Relaxed structures from a DFT study of Zn on Al's site in AlN (P63mc)

They can include metastable forms and reference structures, such as a clean host or a free molecule. Learned potentials proposed many of the starting structures, and made any amorphous part.

A periodic cell (Al149N150Zn, charge +1, net moment 2 μB), relaxed in HSE06:
300
Lattice="15.5237 0 0 -7.7618 13.4439 0 0 0 14.9044" pbc="T T T"
Al -0.009 1.799 0
Al 3.06 1.836 0.021
Al 9.343 1.792 0.007
Al 12.426 1.794 -0.001
Al 1.538 4.494 -0.001
Al 4.626 4.524 0.005
Al 7.776 4.508 0.007
Al 10.867 4.482 -0.001
Al 3.096 7.182 -0.001
Al 9.319 7.177 -0.001
Al -4.656 9.849 0
Al -1.549 9.841 -0.001
Al 1.558 9.846 -0.001
Al -6.209 12.548 0.001
Al -3.09 12.488 0.021
Al 0.02 12.5 0.005
N 0 1.795 1.895
N 3.099 1.8 1.902
N 9.321 1.792 1.899
N 12.422 1.793 1.896
N -1.555 4.481 1.896
N 1.549 4.483 1.897
N 4.646 4.494 1.9
N 7.764 4.489 1.899
N 10.864 4.48 1.896
N -3.107 7.169 1.896
N -0.003 7.169 1.896
N 3.099 7.173 1.897
N 6.208 7.172 1.897
N 9.316 7.173 1.896
N -4.656 9.858 1.895
N -1.553 9.856 1.897
N 1.552 9.853 1.897
N 4.657 9.859 1.896
N 7.764 9.861 1.896
N -3.102 12.54 1.901
N 0.005 12.533 1.9
N 3.106 12.546 1.897
N 6.212 12.549 1.896
N -6.205 12.551 1.897
N 6.21 1.793 2.037
Al 1.54 0.896 2.49
Al 4.607 0.868 2.499
Al 7.814 0.86 2.494
Al 10.879 0.892 2.487
Al 13.972 0.896 2.485
Al -0.005 3.588 2.485
Al 3.097 3.597 2.495
Al 6.204 3.649 2.494
Al 9.317 3.587 2.489
Al 12.419 3.586 2.484
Al -1.555 6.273 2.484
Al 1.548 6.277 2.485
Al 4.651 6.291 2.488
Al 7.764 6.288 2.486
Al 10.867 6.274 2.484
Al -3.105 8.958 2.485
Al 0.001 8.958 2.485
Al 3.106 8.964 2.485
Al 6.21 8.967 2.483
Al 9.313 8.964 2.485
Al -4.664 11.642 2.49
Al -1.547 11.639 2.495
Al 1.564 11.638 2.488
Al 4.661 11.65 2.483
Al 7.761 11.652 2.484
N 1.553 0.898 4.383
N 4.657 0.897 4.385
N 7.761 0.895 4.384
N 10.866 0.896 4.382
N 13.972 0.897 4.381
N -0.002 3.585 4.381
N 3.103 3.587 4.387
N 6.207 3.585 4.384
N 9.312 3.584 4.383
N 12.417 3.584 4.381
N -1.554 6.273 4.381
N 1.551 6.274 4.381
N 4.656 6.276 4.383
N 7.761 6.274 4.382
N 10.865 6.273 4.381
N -3.106 8.962 4.381
N 0 8.962 4.381
N 3.105 8.963 4.382
N 6.21 8.964 4.38
N 9.314 8.963 4.381
N -1.552 11.65 4.387
N -4.656 11.652 4.383
N 1.553 11.65 4.383
N 4.658 11.652 4.38
N 7.763 11.653 4.38
Al -0.003 1.794 4.97
Al 3.097 1.798 4.977
Al 6.21 1.793 4.976
Al 9.322 1.796 4.973
Al 12.42 1.793 4.97
Al -1.555 4.482 4.968
Al 1.546 4.485 4.971
Al 4.649 4.489 4.975
Al 7.768 4.487 4.973
Al 10.868 4.483 4.97
Al -3.106 7.168 4.968
Al -0.002 7.169 4.968
Al 3.102 7.173 4.969
Al 6.209 7.174 4.97
Al 9.315 7.172 4.969
Al -4.658 9.856 4.97
Al -1.553 9.852 4.971
Al 1.553 9.856 4.97
Al 4.658 9.86 4.968
Al 7.762 9.86 4.968
Al -6.211 12.547 4.971
Al -3.104 12.539 4.977
Al 0.002 12.538 4.975
Al 3.108 12.546 4.97
Al 6.21 12.548 4.968
N -0.001 1.793 6.866
N 3.106 1.792 6.87
N 6.209 1.793 6.869
N 9.312 1.792 6.868
N 12.418 1.792 6.866
N -1.555 4.481 6.865
N 1.55 4.482 6.866
N 4.657 4.482 6.868
N 7.76 4.481 6.868
N 10.864 4.48 6.866
N -3.107 7.169 6.865
N -0.002 7.169 6.865
N 3.103 7.17 6.865
N 6.209 7.171 6.865
N 9.313 7.17 6.866
N -4.657 9.859 6.866
N -1.554 9.857 6.866
N 1.551 9.858 6.865
N 4.657 9.859 6.865
N 7.762 9.86 6.865
N -6.21 12.548 6.866
N -3.105 12.549 6.87
N 0 12.548 6.868
N 3.105 12.548 6.866
N 6.21 12.548 6.865
Al 1.548 0.895 7.452
Al 4.657 0.897 7.458
Al 7.763 0.895 7.456
Al 10.868 0.894 7.453
Al 13.97 0.896 7.452
Al -0.003 3.586 7.452
Al 3.101 3.589 7.451
Al 6.208 3.587 7.456
Al 9.314 3.586 7.453
Al 12.418 3.585 7.452
Al -1.554 6.273 7.451
Al 1.55 6.275 7.451
Al 4.656 6.279 7.451
Al 7.761 6.277 7.452
Al 10.865 6.274 7.452
Al -3.106 8.96 7.452
Al 0 8.961 7.451
Al 3.105 8.963 7.451
Al 6.209 8.964 7.451
Al 9.313 8.963 7.452
Al -4.66 11.649 7.452
Al -1.552 11.647 7.451
Al 1.556 11.649 7.451
Al 4.658 11.651 7.452
Al 7.76 11.651 7.452
N 1.55 0.896 9.349
N 13.97 0.896 9.349
N -0.003 3.585 9.349
N 3.101 3.588 9.347
N -1.555 6.273 9.349
N 1.55 6.275 9.348
N 4.656 6.277 9.347
N 10.864 6.272 9.35
N -3.106 8.961 9.349
N -0.001 8.961 9.348
N 3.105 8.963 9.347
N 6.209 8.964 9.349
N 9.313 8.963 9.349
N -1.552 11.648 9.347
N 1.554 11.65 9.348
N -4.659 11.65 9.349
N 4.657 11.652 9.349
N 7.762 11.652 9.349
N 4.658 0.897 9.36
N 7.761 0.895 9.356
N 10.866 0.895 9.35
N 6.207 3.586 9.355
N 9.311 3.584 9.352
N 12.416 3.584 9.35
N 7.76 6.274 9.35
Al -0.004 1.794 9.933
Al 3.097 1.798 9.923
Al 6.214 1.795 9.931
Al 9.317 1.792 9.933
Al 12.419 1.793 9.934
Al -1.555 4.482 9.934
Al 1.547 4.485 9.933
Al 4.651 4.488 9.928
Al 7.762 4.485 9.933
Al 10.866 4.481 9.936
Al -3.107 7.168 9.934
Al -0.003 7.169 9.933
Al 3.102 7.172 9.932
Al 6.208 7.173 9.934
Al 9.314 7.171 9.934
Al -4.658 9.856 9.933
Al -1.553 9.853 9.933
Al 1.552 9.856 9.932
Al 4.657 9.859 9.934
Al 7.761 9.859 9.934
Al -6.212 12.547 9.933
Al -3.105 12.539 9.923
Al 0.002 12.539 9.928
Al 3.106 12.545 9.934
Al 6.209 12.547 9.934
N 0 1.794 11.833
N 3.1 1.799 11.827
N 6.215 1.796 11.848
N 9.315 1.791 11.836
N 12.419 1.792 11.833
N -1.556 4.48 11.833
N 1.547 4.483 11.832
N 4.646 4.489 11.826
N 7.76 4.484 11.835
N 10.862 4.479 11.835
N -3.108 7.168 11.833
N -0.004 7.168 11.831
N 3.1 7.172 11.829
N 6.207 7.172 11.833
N 9.313 7.171 11.833
N -4.657 9.859 11.832
N -1.554 9.854 11.832
N 1.551 9.855 11.829
N 4.657 9.859 11.832
N 7.762 9.861 11.833
N -6.207 12.55 11.833
N -3.101 12.541 11.827
N 0 12.535 11.826
N 3.105 12.546 11.833
N 6.211 12.548 11.833
Al 4.653 0.894 12.348
Al 1.548 0.897 12.411
Al 7.772 0.876 12.397
Al 10.872 0.892 12.417
Al 13.971 0.895 12.415
Al -0.005 3.587 12.416
Al 3.097 3.595 12.413
Al 6.197 3.605 12.397
Al 9.312 3.584 12.419
Al 12.417 3.584 12.418
Al -1.555 6.273 12.417
Al 1.549 6.277 12.416
Al 4.651 6.284 12.416
Al 7.76 6.281 12.417
Al 10.864 6.273 12.418
Al -3.106 8.958 12.416
Al 0.001 8.958 12.416
Al 3.105 8.963 12.416
Al 6.209 8.966 12.417
Al 9.313 8.964 12.415
Al -4.659 11.648 12.411
Al -1.549 11.64 12.413
Al 1.558 11.642 12.416
Al 4.659 11.65 12.417
Al 7.762 11.652 12.417
N 4.538 0.828 14.273
N 7.842 0.817 14.302
N 1.553 0.899 14.314
N 10.879 0.891 14.316
N 13.975 0.895 14.314
N -0.003 3.587 14.316
N 3.097 3.599 14.316
N 9.305 3.58 14.321
N 12.415 3.584 14.317
N 6.181 3.695 14.302
N -1.555 6.273 14.316
N 1.549 6.279 14.315
N 4.646 6.298 14.315
N 7.763 6.288 14.316
N 10.863 6.272 14.317
N -3.106 8.959 14.316
N 0.002 8.958 14.315
N 3.107 8.965 14.314
N 6.212 8.968 14.316
N 9.315 8.967 14.314
N -1.545 11.638 14.316
N 1.567 11.63 14.315
N -4.655 11.651 14.314
N 4.663 11.651 14.316
N 7.767 11.655 14.316
Zn 6.308 1.85 14.808
Al -1.557 4.483 14.903
Al -3.106 7.166 14.903
Al -0.005 7.168 14.903
Al 6.205 7.18 14.902
Al 4.658 9.86 14.902
Al 7.762 9.862 14.902
Al 3.111 12.54 14.902
Al 6.212 12.547 14.902

A periodic cell (Al149N150Zn, net moment 1 μB), relaxed in HSE06:
300
Lattice="15.5237 0 0 -7.7618 13.4439 0 0 0 14.9044" pbc="T T T"
Al 0 1.794 0
Al 3.105 1.796 0.002
Al 6.209 1.793 0
Al 9.314 1.793 0
Al 12.417 1.796 0.002
Al -1.553 4.482 -0.001
Al 1.552 4.482 -0.001
Al 4.656 4.482 -0.001
Al 7.761 4.481 0
Al 10.866 4.482 -0.001
Al -3.105 7.17 -0.001
Al -0.001 7.17 -0.001
Al 3.104 7.17 -0.001
Al 6.207 7.168 0.002
Al 9.316 7.168 0.002
Al 7.761 9.844 0.006
Al -4.657 9.859 0
Al -1.552 9.859 -0.001
Al 1.551 9.859 -0.001
Al 4.656 9.859 0
Al -3.102 12.547 0.002
Al -0.001 12.548 -0.001
Al 3.101 12.547 0.002
Al -6.197 12.556 0.006
Al 6.196 12.556 0.006
N -0.001 1.798 1.899
N 3.115 1.811 1.898
N 6.211 1.794 1.898
N 9.312 1.794 1.898
N 12.408 1.811 1.898
N -1.553 4.484 1.898
N 1.552 4.484 1.898
N 4.657 4.481 1.897
N 7.761 4.479 1.898
N 10.866 4.481 1.897
N -3.103 7.169 1.898
N -0.001 7.17 1.897
N 3.102 7.169 1.898
N 6.198 7.152 1.898
N 9.324 7.152 1.898
N 7.761 9.743 1.888
N -4.653 9.856 1.899
N -1.55 9.858 1.898
N 1.549 9.858 1.898
N 4.652 9.857 1.899
N -3.084 12.548 1.898
N -0.001 12.548 1.897
N 3.083 12.548 1.898
N -6.109 12.606 1.888
N 6.108 12.606 1.888
Zn 7.761 11.652 2.348
Al 1.563 0.913 2.481
Al 4.658 0.897 2.48
Al 7.761 0.896 2.482
Al 10.865 0.897 2.48
Al 13.96 0.913 2.481
Al -0.001 3.589 2.482
Al 3.107 3.593 2.483
Al 6.209 3.585 2.482
Al 9.314 3.585 2.482
Al 12.416 3.593 2.483
Al -1.551 6.275 2.483
Al 1.55 6.275 2.483
Al 4.651 6.268 2.483
Al 7.761 6.273 2.48
Al 10.871 6.268 2.483
Al 6.2 8.945 2.481
Al 9.322 8.945 2.481
Al -3.102 8.961 2.482
Al 0 8.961 2.483
Al 3.101 8.961 2.482
Al -4.638 11.653 2.481
Al -1.545 11.65 2.483
Al 1.544 11.65 2.483
Al 4.637 11.653 2.481
N 1.556 0.91 4.384
N 4.657 0.897 4.382
N 7.761 0.896 4.382
N 10.865 0.897 4.382
N 13.967 0.91 4.384
N -0.001 3.588 4.382
N 3.105 3.591 4.383
N 6.208 3.586 4.382
N 9.314 3.586 4.382
N 12.418 3.591 4.383
N -1.552 6.275 4.382
N 1.551 6.275 4.382
N 4.652 6.271 4.383
N 7.761 6.273 4.382
N 10.871 6.271 4.383
N -3.103 8.961 4.382
N -0.001 8.961 4.382
N 3.102 8.961 4.382
N 6.2 8.953 4.384
N 9.323 8.953 4.384
N -4.644 11.649 4.384
N -1.548 11.649 4.383
N 1.547 11.649 4.383
N 4.643 11.649 4.384
N 7.761 11.652 4.563
Al -0.001 1.798 4.968
Al 3.111 1.803 4.967
Al 6.21 1.794 4.966
Al 9.312 1.794 4.966
Al 12.412 1.802 4.967
Al -1.553 4.484 4.968
Al 1.552 4.484 4.968
Al 4.657 4.481 4.969
Al 7.761 4.48 4.966
Al 10.866 4.481 4.969
Al -3.103 7.169 4.968
Al -0.001 7.17 4.968
Al 3.102 7.169 4.968
Al 6.204 7.16 4.967
Al 9.319 7.16 4.967
Al 7.761 9.796 4.968
Al -4.653 9.856 4.968
Al -1.551 9.858 4.968
Al 1.55 9.858 4.968
Al 4.652 9.856 4.968
Al -3.093 12.549 4.967
Al -0.001 12.548 4.969
Al 3.092 12.549 4.967
Al -6.156 12.579 4.968
Al 6.155 12.579 4.968
N -0.001 1.794 6.866
N 3.106 1.794 6.866
N 6.209 1.793 6.865
N 9.313 1.793 6.865
N 12.417 1.794 6.866
N -1.553 4.482 6.866
N 1.552 4.482 6.866
N 4.657 4.481 6.867
N 7.761 4.481 6.865
N 10.865 4.481 6.867
N -3.105 7.17 6.866
N -0.001 7.17 6.866
N 3.104 7.17 6.866
N 6.209 7.169 6.866
N 9.314 7.169 6.866
N -4.656 9.858 6.866
N -1.552 9.859 6.866
N 1.551 9.859 6.866
N 4.655 9.858 6.866
N 7.761 9.856 6.865
N -6.207 12.55 6.865
N -3.104 12.548 6.866
N -0.001 12.549 6.867
N 3.102 12.548 6.866
N 6.206 12.55 6.865
Al 7.761 11.652 7.449
Al 1.552 0.904 7.454
Al 4.658 0.897 7.452
Al 7.761 0.897 7.452
Al 10.864 0.897 7.452
Al 13.97 0.904 7.454
Al -0.001 3.588 7.452
Al 3.105 3.587 7.453
Al 6.21 3.585 7.452
Al 9.313 3.585 7.452
Al 12.418 3.587 7.453
Al -1.553 6.274 7.452
Al 1.551 6.274 7.452
Al 4.655 6.273 7.453
Al 7.761 6.272 7.452
Al 10.867 6.273 7.453
Al -3.103 8.961 7.452
Al -0.001 8.962 7.452
Al 3.102 8.961 7.452
Al 6.203 8.959 7.454
Al 9.32 8.959 7.454
Al -4.651 11.648 7.454
Al 4.65 11.648 7.454
Al -1.551 11.651 7.453
Al 1.55 11.651 7.453
N 1.552 0.895 9.349
N 4.657 0.897 9.349
N 7.761 0.897 9.35
N 10.866 0.897 9.349
N 13.971 0.895 9.349
N -0.001 3.585 9.349
N 3.104 3.585 9.35
N 6.209 3.585 9.35
N 9.313 3.585 9.35
N 12.419 3.585 9.35
N -1.553 6.274 9.35
N 1.552 6.274 9.35
N 4.656 6.274 9.35
N 7.761 6.274 9.349
N 10.866 6.274 9.35
N -3.105 8.963 9.349
N -0.001 8.963 9.35
N 3.104 8.963 9.349
N 6.21 8.963 9.349
N 9.313 8.963 9.349
N -4.659 11.652 9.349
N -1.553 11.651 9.35
N 1.552 11.651 9.35
N 4.657 11.652 9.349
N 7.761 11.652 9.344
Al -0.001 1.794 9.936
Al 3.105 1.793 9.936
Al 6.209 1.793 9.937
Al 9.313 1.793 9.937
Al 12.417 1.793 9.936
Al -1.553 4.482 9.936
Al 1.552 4.482 9.936
Al 4.657 4.481 9.936
Al 7.761 4.481 9.937
Al 10.866 4.481 9.936
Al -3.105 7.17 9.936
Al -0.001 7.17 9.936
Al 3.104 7.17 9.936
Al 6.209 7.169 9.936
Al 9.313 7.169 9.936
Al -4.657 9.859 9.936
Al -1.553 9.859 9.936
Al 1.552 9.859 9.936
Al 4.656 9.859 9.936
Al 7.761 9.86 9.939
Al -6.211 12.547 9.939
Al -3.104 12.549 9.936
Al -0.001 12.548 9.936
Al 3.103 12.549 9.936
Al 6.21 12.547 9.939
N -0.001 1.793 11.831
N 3.105 1.793 11.832
N 6.209 1.793 11.834
N 9.314 1.793 11.834
N 12.418 1.793 11.832
N -1.553 4.482 11.833
N 1.552 4.482 11.833
N 4.657 4.481 11.833
N 7.761 4.482 11.834
N 10.866 4.481 11.833
N -3.105 7.17 11.833
N -0.001 7.17 11.833
N 3.104 7.17 11.833
N 6.209 7.17 11.832
N 9.313 7.17 11.832
N -4.657 9.859 11.831
N -1.553 9.859 11.833
N 1.552 9.859 11.833
N 4.656 9.859 11.831
N 7.761 9.861 11.836
N -6.212 12.547 11.836
N -3.105 12.548 11.832
N -0.001 12.548 11.833
N 3.104 12.548 11.832
N 6.211 12.547 11.836
Al 1.552 0.898 12.42
Al 4.656 0.896 12.421
Al 7.761 0.896 12.42
Al 10.866 0.896 12.421
Al 13.971 0.898 12.42
Al -0.001 3.586 12.42
Al 3.104 3.586 12.42
Al 6.209 3.585 12.42
Al 9.314 3.585 12.42
Al 12.418 3.586 12.42
Al -1.553 6.274 12.42
Al 1.552 6.274 12.42
Al 4.656 6.274 12.419
Al 7.761 6.274 12.421
Al 10.866 6.274 12.42
Al -3.105 8.963 12.42
Al -0.001 8.963 12.42
Al 3.104 8.963 12.42
Al 6.208 8.962 12.419
Al 9.315 8.962 12.419
Al -4.656 11.651 12.419
Al -1.553 11.651 12.42
Al 1.552 11.651 12.42
Al 4.655 11.651 12.419
Al 7.761 11.652 12.434
N 1.552 0.903 14.313
N 4.657 0.896 14.319
N 7.761 0.896 14.318
N 10.866 0.896 14.319
N 13.97 0.903 14.313
N -0.001 3.587 14.318
N 3.104 3.587 14.316
N 6.209 3.585 14.318
N 9.314 3.585 14.318
N 12.418 3.587 14.316
N -1.552 6.274 14.317
N 1.551 6.274 14.317
N 4.655 6.273 14.316
N 7.761 6.274 14.319
N 10.868 6.273 14.316
N -3.104 8.962 14.318
N -0.001 8.962 14.317
N 3.103 8.962 14.318
N 6.204 8.959 14.313
N 9.319 8.959 14.313
N -4.652 11.649 14.313
N 4.651 11.649 14.313
N -1.551 11.651 14.316
N 1.55 11.651 14.316
N 7.761 11.652 14.339

A periodic cell (Al149N150Zn, charge -1), relaxed in HSE06:
300
Lattice="15.5237 0 0 -7.7618 13.4439 0 0 0 14.9044" pbc="T T T"
Al -0.004 1.791 0
Al 3.104 1.794 0.001
Al 6.213 1.791 0
Al -1.55 4.484 0.002
Al 1.553 4.481 0.001
Al 4.656 4.481 0.001
Al 7.759 4.484 0.002
Al -3.105 7.17 0
Al -0.001 7.167 0.002
Al 3.104 7.175 0
Al 6.21 7.167 0.002
Al 9.313 7.17 0
Al -4.658 9.86 0
Al -6.207 12.549 0.002
Al -3.109 12.549 0.002
Zn 3.104 12.548 0.019
N 0 1.793 1.9
N 3.104 1.794 1.9
N 6.208 1.793 1.9
N 9.311 1.797 1.902
N 12.421 1.797 1.902
N -1.55 4.484 1.901
N 1.553 4.481 1.9
N 4.656 4.481 1.9
N 7.759 4.484 1.901
N 10.866 4.483 1.898
N -3.105 7.17 1.899
N -0.001 7.167 1.901
N 3.104 7.169 1.9
N 6.209 7.167 1.901
N 9.313 7.17 1.899
N -4.658 9.859 1.899
N -1.554 9.858 1.898
N 1.549 9.855 1.902
N 4.659 9.855 1.902
N 7.762 9.858 1.898
N -6.207 12.549 1.901
N -3.108 12.549 1.901
N -0.006 12.548 1.902
N 6.214 12.548 1.902
N 3.104 12.548 2.051
Al 1.551 0.897 2.484
Al 4.657 0.897 2.484
Al 7.766 0.894 2.481
Al 10.866 0.893 2.493
Al 13.966 0.894 2.481
Al -0.001 3.584 2.484
Al 3.104 3.585 2.484
Al 6.209 3.584 2.484
Al 9.313 3.583 2.482
Al 12.419 3.583 2.482
Al -1.553 6.274 2.485
Al 1.552 6.275 2.484
Al 4.656 6.275 2.484
Al 7.761 6.274 2.485
Al 10.866 6.273 2.482
Al -3.104 8.963 2.482
Al 0.001 8.964 2.482
Al 3.104 8.969 2.481
Al 6.207 8.964 2.482
Al 9.313 8.963 2.482
Al -4.658 11.652 2.485
Al -1.551 11.653 2.482
Al 1.555 11.653 2.493
Al 4.653 11.653 2.493
Al 7.76 11.653 2.482
N 1.553 0.897 4.383
N 4.655 0.897 4.383
N 7.76 0.897 4.384
N 10.866 0.916 4.401
N 13.972 0.897 4.384
N 0 3.586 4.383
N 3.104 3.585 4.383
N 6.208 3.586 4.383
N 9.312 3.59 4.383
N 12.42 3.59 4.383
N -1.554 6.274 4.383
N 1.552 6.273 4.383
N 4.657 6.273 4.383
N 7.762 6.275 4.383
N 10.866 6.275 4.382
N -3.107 8.962 4.382
N -0.004 8.959 4.383
N 3.104 8.961 4.384
N 6.212 8.959 4.383
N 9.315 8.962 4.382
N 1.535 11.642 4.401
N 4.674 11.642 4.401
N -4.658 11.651 4.383
N -1.558 11.651 4.383
N 7.766 11.651 4.383
Al 3.104 12.548 4.935
Al -0.001 1.792 4.966
Al 3.104 1.793 4.968
Al 6.21 1.792 4.966
Al 9.313 1.796 4.969
Al 12.419 1.796 4.969
Al -1.553 4.482 4.967
Al 1.552 4.482 4.968
Al 4.657 4.482 4.968
Al 7.761 4.482 4.967
Al 10.866 4.482 4.966
Al -3.106 7.171 4.967
Al -0.001 7.17 4.967
Al 3.104 7.171 4.966
Al 6.209 7.17 4.967
Al 9.314 7.171 4.967
Al -4.658 9.859 4.967
Al -1.553 9.859 4.966
Al 1.549 9.857 4.969
Al 4.659 9.857 4.969
Al 7.761 9.859 4.966
Al -6.209 12.548 4.967
Al -3.106 12.548 4.967
Al -0.004 12.547 4.969
Al 6.212 12.547 4.969
N 3.104 12.548 6.849
N 0.002 1.794 6.864
N 3.104 1.793 6.866
N 6.206 1.794 6.864
N 9.31 1.796 6.867
N 12.422 1.796 6.867
N -1.552 4.483 6.866
N 1.552 4.481 6.866
N 4.656 4.481 6.866
N 7.76 4.483 6.865
N 10.866 4.483 6.864
N -3.106 7.17 6.866
N -0.001 7.169 6.866
N 3.104 7.167 6.864
N 6.209 7.169 6.866
N 9.314 7.171 6.866
N -4.658 9.859 6.866
N -1.554 9.858 6.864
N 1.551 9.854 6.867
N 4.658 9.854 6.867
N 7.763 9.858 6.864
N -6.209 12.548 6.866
N -3.107 12.548 6.865
N -0.006 12.549 6.867
N 6.214 12.549 6.867
Al 7.76 0.897 7.449
Al 10.866 0.893 7.44
Al 13.972 0.897 7.45
Al 3.104 8.961 7.45
Al 1.555 11.653 7.44
Al 4.654 11.653 7.44
Al 1.552 0.897 7.452
Al 4.657 0.897 7.452
Al -0.001 3.585 7.452
Al 3.104 3.585 7.453
Al 6.209 3.585 7.452
Al 9.314 3.586 7.451
Al 12.418 3.586 7.451
Al -1.553 6.274 7.453
Al 1.552 6.274 7.452
Al 4.656 6.274 7.452
Al 7.761 6.274 7.453
Al 10.866 6.274 7.453
Al -3.105 8.963 7.453
Al -0.001 8.963 7.451
Al 6.209 8.963 7.451
Al 9.313 8.963 7.453
Al -4.658 11.652 7.453
Al -1.553 11.651 7.451
Al 7.762 11.651 7.451
N 1.552 0.897 9.349
N 4.656 0.897 9.349
N 7.758 0.898 9.343
N 10.866 0.896 9.338
N 13.973 0.898 9.343
N 0 3.586 9.35
N 6.208 3.586 9.349
N 9.314 3.588 9.347
N 12.418 3.588 9.347
N -1.553 6.274 9.35
N 1.552 6.274 9.35
N 4.656 6.274 9.349
N 7.761 6.274 9.35
N -0.003 8.961 9.347
N 3.104 8.96 9.343
N 6.211 8.962 9.347
N -4.658 11.651 9.35
N -1.555 11.65 9.347
N 1.552 11.652 9.338
N 4.656 11.652 9.338
N 7.764 11.65 9.347
N 3.104 3.585 9.351
N 10.866 6.274 9.351
N -3.106 8.963 9.351
N 9.314 8.963 9.351
Al -0.002 1.792 9.938
Al 3.104 1.792 9.938
Al 6.211 1.792 9.938
Al 9.314 1.791 9.931
Al 12.418 1.791 9.931
Al -1.554 4.481 9.938
Al 1.551 4.482 9.938
Al 4.657 4.482 9.938
Al 7.762 4.481 9.938
Al 10.866 4.48 9.939
Al -3.105 7.17 9.938
Al 0 7.172 9.938
Al 3.104 7.172 9.938
Al 6.209 7.172 9.938
Al 9.313 7.17 9.938
Al -4.658 9.859 9.938
Al -1.552 9.86 9.939
Al 1.553 9.86 9.931
Al 4.655 9.86 9.931
Al 7.76 9.86 9.939
Al -6.211 12.547 9.938
Al -3.104 12.547 9.938
Al 0.001 12.548 9.931
Al 3.104 12.548 9.938
Al 6.207 12.548 9.931
N 0.001 1.794 11.834
N 3.104 1.793 11.835
N 6.207 1.794 11.834
N 9.307 1.796 11.818
N 12.425 1.796 11.819
N -1.552 4.482 11.833
N 1.552 4.481 11.835
N 4.656 4.481 11.835
N 7.76 4.483 11.833
N 10.866 4.481 11.835
N -3.105 7.17 11.835
N -0.001 7.169 11.833
N 3.104 7.168 11.834
N 6.209 7.169 11.833
N 9.314 7.17 11.835
N -4.658 9.859 11.835
N -1.552 9.859 11.835
N 1.552 9.852 11.819
N 4.656 9.852 11.819
N 7.761 9.859 11.835
N -6.209 12.548 11.833
N -3.107 12.548 11.833
N 3.104 12.548 11.827
N -0.007 12.552 11.818
N 6.215 12.552 11.819
Al 1.55 0.896 12.422
Al 4.658 0.896 12.422
Al 7.766 0.894 12.42
Al 10.866 0.9 12.431
Al 13.966 0.894 12.42
Al -0.002 3.584 12.422
Al 3.104 3.585 12.421
Al 6.21 3.584 12.422
Al 9.313 3.58 12.424
Al 12.419 3.58 12.424
Al -1.552 6.273 12.423
Al 1.552 6.275 12.422
Al 4.656 6.275 12.422
Al 7.76 6.273 12.422
Al 10.866 6.272 12.423
Al -3.104 8.964 12.423
Al 0.005 8.965 12.424
Al 3.104 8.968 12.42
Al 6.204 8.965 12.424
Al 9.312 8.964 12.423
Al 1.548 11.65 12.431
Al 4.66 11.65 12.431
Al -4.658 11.653 12.422
Al -1.549 11.655 12.424
Al 7.757 11.655 12.424
N 1.554 0.899 14.32
N 4.654 0.899 14.32
N 7.758 0.898 14.318
N 13.974 0.898 14.318
N 10.866 1.015 14.281
N 0.002 3.586 14.32
N 3.104 3.585 14.319
N 6.206 3.586 14.32
N 9.302 3.602 14.32
N 12.43 3.602 14.32
N -1.552 6.274 14.32
N 1.553 6.271 14.32
N 4.656 6.271 14.32
N 7.761 6.274 14.32
N 10.866 6.276 14.32
N -0.009 8.944 14.32
N 6.218 8.944 14.32
N -3.107 8.962 14.32
N 3.104 8.959 14.318
N 9.315 8.962 14.32
N 1.45 11.593 14.281
N 4.759 11.593 14.281
N -4.658 11.652 14.32
N -1.574 11.653 14.32
N 7.782 11.653 14.32
Al 9.322 1.796 14.901
Al 12.41 1.796 14.901
Al 10.866 4.477 14.901
Al -1.549 9.861 14.901
Al 1.545 9.864 14.901
Al 4.664 9.864 14.901
Al 7.758 9.861 14.901
Al 0 12.539 14.901
Al 6.208 12.539 14.901
